Relaxed structures from a DFT study of the C40 NbSi2(0001) / 7 atomic planes of Ta-terminated rock-salt TaN(111) / C40 NbSi2(0001) junction

They can include metastable forms and reference structures, such as a clean host or a free molecule. Learned potentials proposed many of the starting structures, and made any amorphous part.

The stack (21 N, 30 Nb, 60 Si and 28 Ta atoms), relaxed in r2SCAN under constraints:
139
Lattice="8.2779 0 0 -4.1389 7.1688 0 0 0 43" pbc="T T F"
Nb 4.139 0 6.5
Si 6.865 0.057 6.5
Si 5.552 2.332 6.5
Nb 0 2.39 6.5
Si 2.726 2.447 6.5
Si 1.413 4.722 6.5
Si -1.413 4.837 6.5
Nb 4.139 4.779 6.5
Si -2.726 7.111 6.5
Nb 2.069 1.195 8.697
Si 4.895 1.195 8.697
Si 7.522 1.195 8.697
Nb -2.069 3.584 8.697
Si 0.756 3.584 8.697
Si 3.383 3.584 8.697
Si -3.383 5.974 8.697
Si -0.756 5.974 8.697
Nb 2.069 5.974 8.697
Nb 8.276 0 10.892
Si 5.561 0.058 10.873
Si 6.879 2.344 10.908
Si 1.399 2.436 10.909
Nb 4.138 2.389 10.9
Si 2.737 4.727 10.893
Si -2.753 4.831 10.875
Nb 0.005 4.781 10.887
Si -1.42 7.114 10.876
Nb 4.148 0.026 13.03
Si -1.45 4.789 13.02
Si 6.867 0.056 13.093
Si 5.558 2.318 13.118
Nb 0.004 2.383 13.144
Si 2.701 2.468 13.117
Si 1.436 4.741 13.084
Nb 4.131 4.766 13.116
Si -2.724 7.082 13.079
Si -0.71 5.925 15.026
Nb 1.982 1.139 15.242
Nb -1.97 3.558 15.27
Si -3.36 5.846 15.341
Nb 2.044 6.042 15.266
Si 4.645 1.232 15.353
Si 7.594 1.181 15.454
Si 3.475 3.584 15.499
Si 0.748 3.718 15.463
Ta -0.652 5.759 17.494
Ta 5.869 0.823 17.556
Ta -3.765 6.941 17.576
Ta 2.981 1.777 17.66
Ta -0.036 2.716 17.706
Ta 5.162 3.899 17.693
Ta 2.258 4.765 17.676
N 4.038 0.309 18.739
N -2.46 5.613 18.809
N 1.246 1.289 18.909
N 6.354 2.541 18.915
N 0.428 4.615 18.93
N 2.834 6.443 18.915
N 3.514 3.426 19.061
Ta 1.624 3.137 19.943
Ta 7.587 1.078 20.034
Ta 4.695 1.92 20.213
Ta -1.374 4.278 20.197
Ta 1.053 6.386 20.185
Ta -1.755 7.113 20.207
Ta 4.139 5.179 20.281
N 2.21 4.811 21.215
N 2.803 1.811 21.384
N -0.093 2.809 21.371
N -3.584 7.087 21.415
N 6.099 0.74 21.53
N 5.252 3.598 21.467
N -0.548 5.749 21.536
Ta 4.158 0.426 22.518
Ta -2.463 5.495 22.549
Ta 3.422 3.565 22.651
Ta 0.733 4.411 22.737
Ta 2.998 6.321 22.663
Ta 1.138 1.56 22.792
Ta 6.53 2.431 22.831
N 2.367 0.044 23.742
N 7.689 0.878 23.923
N 4.615 2.122 23.898
N -1.172 4.261 23.868
N 1.21 6.238 23.902
N 4.172 5.066 24.031
N 1.911 3.208 24.162
Ta -0.02 2.727 25.12
Ta -0.558 5.908 25.107
Ta 5.907 0.849 25.235
Ta 2.892 1.669 25.181
Ta -3.483 6.804 25.166
Ta 5.417 3.788 25.253
Ta 2.345 4.942 25.329
Si -1.692 7.14 27.339
Si 1.192 2.362 27.413
Si 6.572 2.406 27.372
Si 0.957 6.991 27.4
Nb -0.312 4.674 27.534
Si 5.159 4.924 27.5
Nb 7.851 0.017 27.588
Nb 3.869 2.454 27.579
Si 2.366 4.748 27.797
Nb -0.311 2.331 29.692
Si 5.243 2.294 29.726
Si -1.738 4.821 29.712
Si -3.046 7.079 29.725
Nb -0.331 7.144 29.698
Si 6.541 0.021 29.764
Si 2.428 2.425 29.751
Si 1.027 4.661 29.804
Nb 3.843 4.757 29.791
Nb 1.754 1.164 31.933
Si 4.562 1.159 31.919
Si 7.213 1.168 31.925
Si 0.41 3.523 31.946
Nb 5.886 3.552 31.929
Si -1.065 5.944 31.924
Nb 1.741 5.941 31.94
Si 3.062 3.552 31.952
Si 4.58 5.957 31.954
Si 5.231 0.025 34.13
Si 6.544 2.3 34.13
Si 1.092 2.414 34.13
Nb 3.818 2.357 34.13
Nb -0.321 4.747 34.13
Si 2.405 4.689 34.13
Si 5.231 4.804 34.13
Si -1.734 7.079 34.13
Nb 3.818 7.136 34.13
Si 6.544 0.025 36.326
Si 5.231 2.3 36.326
Nb -0.321 2.357 36.326
Si 2.405 2.414 36.326
Si 1.092 4.689 36.326
Nb 3.818 4.747 36.326
Si -1.734 4.804 36.326
Si -3.047 7.079 36.326
Nb -0.321 7.136 36.326

The stack (21 N, 30 Nb, 60 Si and 28 Ta atoms), relaxed in r2SCAN under constraints:
139
Lattice="8.2779 0 0 -4.1389 7.1688 0 0 0 43" pbc="T T F"
Nb 4.139 0 6.5
Si 6.865 0.057 6.5
Si 5.552 2.332 6.5
Nb 0 2.39 6.5
Si 2.726 2.447 6.5
Si 1.413 4.722 6.5
Si -1.413 4.837 6.5
Nb 4.139 4.779 6.5
Si -2.726 7.111 6.5
Nb 2.069 1.195 8.697
Si 4.895 1.195 8.697
Si 7.522 1.195 8.697
Nb -2.069 3.584 8.697
Si 0.756 3.584 8.697
Si 3.383 3.584 8.697
Si -3.383 5.974 8.697
Si -0.756 5.974 8.697
Nb 2.069 5.974 8.697
Nb 8.276 0 10.89
Si 5.558 0.056 10.873
Si 6.878 2.343 10.908
Si 1.401 2.435 10.91
Nb 4.14 2.39 10.899
Si 2.735 4.726 10.897
Si -2.754 4.831 10.879
Nb 0.005 4.78 10.887
Si -1.42 7.115 10.879
Nb 4.145 0.029 13.034
Si -1.445 4.792 13.024
Si 6.864 0.062 13.086
Si 5.556 2.32 13.119
Nb 0.004 2.384 13.137
Si 2.701 2.468 13.119
Si 1.429 4.738 13.092
Nb 4.13 4.769 13.121
Si -2.725 7.088 13.083
Si -0.737 5.939 15.037
Nb 1.999 1.141 15.26
Nb -1.959 3.554 15.272
Si -3.366 5.841 15.346
Nb 2.053 6.048 15.253
Si 4.654 1.216 15.375
Si 0.759 3.707 15.442
Si -0.665 1.186 15.455
Si 3.486 3.585 15.503
Ta -0.491 5.858 17.493
Ta 5.932 0.867 17.566
Ta -3.715 6.996 17.579
Ta 3.023 1.821 17.678
Ta -0.028 2.775 17.699
Ta 5.182 3.924 17.706
Ta 2.312 4.83 17.678
N -2.322 5.624 18.602
N 4.096 0.388 18.911
N 1.309 1.494 18.918
N 0.52 4.481 18.928
N 2.772 6.542 18.93
N 6.411 2.56 18.969
N 3.469 3.527 19.089
Ta -0.531 1.096 20.068
Ta 4.213 5.348 20.089
Ta -1.881 7.091 20.106
Ta -1.324 4.357 20.155
Ta 0.974 6.12 20.234
Ta 4.678 2.156 20.307
Ta 1.709 3.179 20.328
N 5.957 0.696 21.262
N 2.887 1.625 21.369
N -0.303 2.86 21.399
N 2.469 4.998 21.402
N 5.22 3.974 21.49
N -3.65 6.967 21.542
N -0.797 6.003 21.6
Ta 0.525 4.58 22.529
Ta 1.119 1.619 22.582
Ta 3.374 3.439 22.606
Ta 4.211 0.545 22.701
Ta 6.269 2.399 22.662
Ta 2.748 6.669 22.775
Ta -2.508 5.678 22.926
N -1.288 4.181 23.787
N 2.324 0.284 23.942
N -0.638 1.238 23.92
N 3.964 5.111 23.927
N 1.692 3.259 23.975
N 0.938 6.235 24.009
N 4.506 2.157 24.075
Ta -0.101 2.953 25.151
Ta 5.251 3.794 25.19
Ta -0.831 5.913 25.207
Ta -3.692 6.894 25.173
Ta 5.883 0.809 25.276
Ta 2.239 5.038 25.288
Ta 2.768 1.843 25.358
Si -1.247 4.217 27.359
Si -2.495 6.632 27.439
Si 2.882 6.662 27.399
Si 5.589 2.002 27.512
Si 1.41 4.041 27.456
Nb 0.127 1.746 27.589
Nb 4.163 4.284 27.602
Nb 0.166 6.693 27.612
Si 2.818 1.839 27.833
Si 6.973 1.912 29.749
Nb 0.107 4.23 29.728
Si 5.665 4.168 29.747
Nb 4.254 6.6 29.735
Si 1.472 1.747 29.843
Nb 4.286 1.837 29.829
Si 2.842 4.281 29.788
Si 1.542 6.55 29.755
Si -1.274 6.68 29.78
Si 0.848 0.61 31.981
Si 3.5 0.635 31.985
Nb 6.324 0.637 31.962
Si -0.625 3.032 31.958
Nb 2.181 3.03 31.973
Si 5.017 3.045 31.985
Nb -1.948 5.417 31.968
Si 0.859 5.414 31.951
Si 3.512 5.422 31.958
Nb 0.117 1.833 34.163
Si 2.843 1.775 34.163
Si 5.669 1.89 34.163
Si -1.296 4.165 34.163
Nb 4.256 4.222 34.163
Si 1.53 4.28 34.163
Nb 0.117 6.612 34.163
Si 2.843 6.555 34.163
Si -2.609 6.67 34.163
Si 1.53 1.775 36.36
Nb 4.256 1.833 36.36
Si 6.982 1.89 36.36
Nb 0.117 4.222 36.36
Si 5.669 4.165 36.36
Si 2.843 4.28 36.36
Si 1.53 6.555 36.36
Nb 4.256 6.612 36.36
Si -1.296 6.67 36.36

The stack (21 N, 30 Nb, 60 Si and 28 Ta atoms), relaxed in r2SCAN under constraints:
139
Lattice="8.2779 0 0 -4.1389 7.1688 0 0 0 43" pbc="T T F"
Nb 4.139 0 6.5
Si 6.865 0.057 6.5
Si 5.552 2.332 6.5
Nb 0 2.39 6.5
Si 2.726 2.447 6.5
Si 1.413 4.722 6.5
Si -1.413 4.837 6.5
Nb 4.139 4.779 6.5
Si -2.726 7.111 6.5
Nb 2.069 1.195 8.697
Si 4.895 1.195 8.697
Si 7.522 1.195 8.697
Nb -2.069 3.584 8.697
Si 0.756 3.584 8.697
Si 3.383 3.584 8.697
Si -3.383 5.974 8.697
Si -0.756 5.974 8.697
Nb 2.069 5.974 8.697
Nb 8.275 0 10.889
Si 5.539 0.052 10.899
Si 6.88 2.343 10.909
Si 1.399 2.435 10.908
Nb 4.138 2.391 10.899
Si 2.719 4.722 10.873
Si -2.718 4.834 10.875
Nb 0.004 4.779 10.886
Si -1.383 7.119 10.879
Nb 4.137 4.751 13.03
Si -2.69 7.156 13.024
Nb 4.148 0.008 13.129
Si 6.845 0.039 13.089
Si 5.577 2.312 13.115
Nb -0.006 2.394 13.142
Si 2.724 2.459 13.117
Si 1.41 4.721 13.086
Si -1.415 4.863 13.072
Si -3.417 6.021 15.034
Nb -1.995 3.66 15.245
Nb 1.969 1.228 15.272
Si 3.633 3.55 15.333
Nb 2.102 5.884 15.26
Si 7.514 1.074 15.44
Si -0.806 6.116 15.406
Si 4.807 1.167 15.5
Si 0.661 3.585 15.476
Ta 2.411 3.877 17.541
Ta -3.433 6.043 17.505
Ta 5.269 2.922 17.626
Ta -0.393 4.927 17.64
Ta 3.131 0.833 17.703
Ta 0.087 1.957 17.696
Ta 1.904 7.09 17.685
N -1.797 6.423 18.836
N 7.826 0.115 18.86
N -1.235 3.168 18.854
N 4.231 4.345 18.881
N 1.516 5.357 18.89
N 1.953 2.229 18.954
N 4.875 1.257 19.051
Ta 0.621 3.679 20.002
Ta -2.168 4.686 20.011
Ta 0.08 6.578 19.972
Ta 1.158 0.62 20.211
Ta 6.705 1.502 20.257
Ta 3.695 2.639 20.331
Ta 3.175 5.665 20.289
N 3.063 0.723 21.346
N 5.641 3.053 21.397
N 2.276 4.036 21.38
N -0.45 4.988 21.433
N -3.207 5.995 21.426
N 1.712 6.969 21.381
N 0.2 2.13 21.485
Ta 7.799 0.227 22.46
Ta 4.199 4.321 22.529
Ta 4.8 1.384 22.566
Ta 2.097 2.278 22.624
Ta -1.02 3.386 22.841
Ta 1.284 5.369 22.798
Ta -1.554 6.315 22.823
N 1.288 0.582 23.75
N 6.606 1.55 23.89
N 0.842 3.527 23.92
N -2.401 4.633 23.936
N 3.19 5.701 23.89
N 0.208 6.924 23.939
N 3.783 2.766 24.01
Ta 3.09 1.021 25.113
Ta 0.115 1.865 25.105
Ta -0.403 5.051 25.089
Ta -3.303 6.116 25.158
Ta 1.958 6.954 25.245
Ta 5.57 2.991 25.288
Ta 2.458 4.015 25.253
Si 1.253 0.611 27.315
Si 1.259 5.321 27.337
Si 6.887 0.747 27.43
Si -1.652 5.323 27.369
Nb 4.124 0.536 27.548
Si 2.673 2.805 27.475
Nb -0.13 3.062 27.539
Nb 3.967 5.282 27.555
Si 5.46 2.952 27.765
Si 5.439 0.528 29.734
Nb -0.103 0.575 29.69
Si 2.61 0.638 29.687
Si 1.303 2.893 29.696
Si -2.87 5.297 29.727
Nb -0.128 5.383 29.661
Si 2.592 5.427 29.705
Nb 3.995 2.965 29.77
Si -1.479 3.06 29.784
Si 0.627 1.777 31.908
Si 3.257 1.762 31.929
Nb 6.095 1.778 31.918
Si -0.849 4.199 31.921
Nb 1.951 4.168 31.907
Si 4.776 4.169 31.929
Nb -2.196 6.558 31.911
Si 0.621 6.551 31.9
Si 3.273 6.561 31.9
Si 6.746 0.527 34.107
Si 1.294 0.642 34.107
Nb 4.02 0.584 34.107
Si 2.607 2.917 34.107
Nb -0.119 2.974 34.107
Si 5.433 3.031 34.107
Si -1.532 5.306 34.107
Si 1.294 5.421 34.107
Nb 4.02 5.364 34.107
Si 5.433 0.527 36.304
Nb -0.119 0.584 36.304
Si 2.607 0.642 36.304
Si 1.294 2.917 36.304
Si -1.532 3.031 36.304
Nb 4.02 2.974 36.304
Si -2.845 5.306 36.304
Nb -0.119 5.364 36.304
Si 2.607 5.421 36.304

One of the parted halves (21 N, 15 Nb, 30 Si and 28 Ta atoms), relaxed in r2SCAN with the first 18 atoms held:
94
Lattice="8.2779 0 0 -4.1389 7.1688 0 0 0 43" pbc="T T F"
Nb 4.139 0 6.5
Si 6.865 0.057 6.5
Si 5.552 2.332 6.5
Nb 0 2.39 6.5
Si 2.726 2.447 6.5
Si 1.413 4.722 6.5
Si -1.413 4.837 6.5
Nb 4.139 4.779 6.5
Si -2.726 7.111 6.5
Nb 2.069 1.195 8.697
Si 4.895 1.195 8.697
Si 7.522 1.195 8.697
Nb -2.069 3.584 8.697
Si 0.756 3.584 8.697
Si 3.383 3.584 8.697
Si -3.383 5.974 8.697
Si -0.756 5.974 8.697
Nb 2.069 5.974 8.697
Nb -0.001 0 10.891
Si 5.564 0.059 10.871
Si 6.881 2.342 10.906
Si 1.398 2.436 10.907
Nb 4.137 2.388 10.903
Si 2.738 4.727 10.893
Si -2.753 4.833 10.875
Nb 0.006 4.782 10.885
Si -1.421 7.112 10.875
Nb 4.15 0.024 13.024
Si -1.45 4.785 13.017
Si 6.872 0.054 13.09
Si 5.558 2.32 13.114
Nb 0 2.386 13.142
Si 2.696 2.464 13.123
Si 1.439 4.74 13.082
Nb 4.135 4.764 13.118
Si -2.725 7.085 13.084
Si -0.708 5.931 15.016
Nb 1.986 1.136 15.26
Si 4.643 1.248 15.334
Nb -1.969 3.553 15.273
Si -3.367 5.84 15.343
Nb 2.039 6.041 15.265
Si -0.665 1.189 15.446
Si 3.484 3.578 15.505
Si 0.742 3.704 15.468
Ta 5.908 0.806 17.49
Ta -0.638 5.655 17.467
Ta -3.735 6.938 17.593
Ta 3.026 1.75 17.687
Ta -0.031 2.673 17.716
Ta 5.189 3.85 17.713
Ta 2.266 4.734 17.684
N 4.126 0.231 18.603
N -2.472 5.6 18.823
N 1.219 1.29 18.942
N 0.449 4.536 18.934
N 2.828 6.418 18.885
N 6.413 2.501 18.954
N 3.517 3.461 19.077
Ta 1.648 3.105 19.973
Ta 7.55 0.945 20.138
Ta 4.669 1.872 20.096
Ta 0.996 6.303 20.149
Ta -1.634 7.143 20.114
Ta -1.357 4.317 20.2
Ta 4.091 5.199 20.275
N -0.062 2.773 21.406
N 5.316 3.581 21.364
N 2.127 4.751 21.38
N -3.452 7.098 21.391
N 5.839 0.766 21.547
N 2.874 1.791 21.462
N -0.559 5.854 21.602
Ta -2.516 5.482 22.505
Ta 2.989 6.458 22.486
Ta 3.587 3.604 22.579
Ta 4.066 0.415 22.867
Ta 1.158 1.495 22.853
Ta 6.532 2.448 22.86
Ta 0.486 4.445 22.87
N 7.604 0.886 23.898
N 4.653 2.249 23.934
N 1.931 3.239 23.947
N -1.427 4.314 23.94
N 4.088 5.229 23.942
N 1.283 6.185 23.908
N -1.928 7.059 23.92
Ta -0.055 2.811 25.031
Ta 5.832 0.78 25.118
Ta 2.882 1.721 25.086
Ta -0.573 5.882 25.124
Ta 5.241 3.813 25.175
Ta 2.289 4.869 25.214
Ta -3.618 6.94 25.171

One of the parted halves (15 Nb and 30 Si atoms), relaxed in r2SCAN with the first 18 atoms held:
45
Lattice="8.2779 0 0 -4.1389 7.1688 0 0 0 43" pbc="T T F"
Si 5.231 0.025 34.13
Si 6.544 2.3 34.13
Si 1.092 2.414 34.13
Nb 3.818 2.357 34.13
Nb -0.321 4.747 34.13
Si 2.405 4.689 34.13
Si 5.231 4.804 34.13
Si -1.734 7.079 34.13
Nb 3.818 7.136 34.13
Si 6.544 0.025 36.326
Si 5.231 2.3 36.326
Nb -0.321 2.357 36.326
Si 2.405 2.414 36.326
Si 1.092 4.689 36.326
Nb 3.818 4.747 36.326
Si -1.734 4.804 36.326
Si -3.047 7.079 36.326
Nb -0.321 7.136 36.326
Si 1.06 2.34 27.517
Si 6.577 2.401 27.52
Si 5.205 4.707 27.521
Si 2.44 4.77 27.516
Si 1.045 7.096 27.515
Si -1.685 7.167 27.517
Nb 3.822 2.366 27.581
Nb -0.322 4.74 27.58
Nb 3.821 7.134 27.58
Si 6.558 0.036 29.709
Si 5.22 2.286 29.715
Si 2.421 2.426 29.713
Si 1.08 4.676 29.713
Si -1.719 4.816 29.716
Si -3.058 7.067 29.71
Nb -0.318 2.353 29.767
Nb 3.819 4.748 29.766
Nb -0.319 7.136 29.771
Nb 1.75 1.163 31.926
Si 4.572 1.169 31.94
Si 7.205 1.155 31.938
Si 3.067 3.546 31.938
Si 0.432 3.557 31.938
Nb 5.888 3.552 31.927
Si -1.073 5.935 31.94
Nb 1.749 5.941 31.926
Si 4.571 5.948 31.938
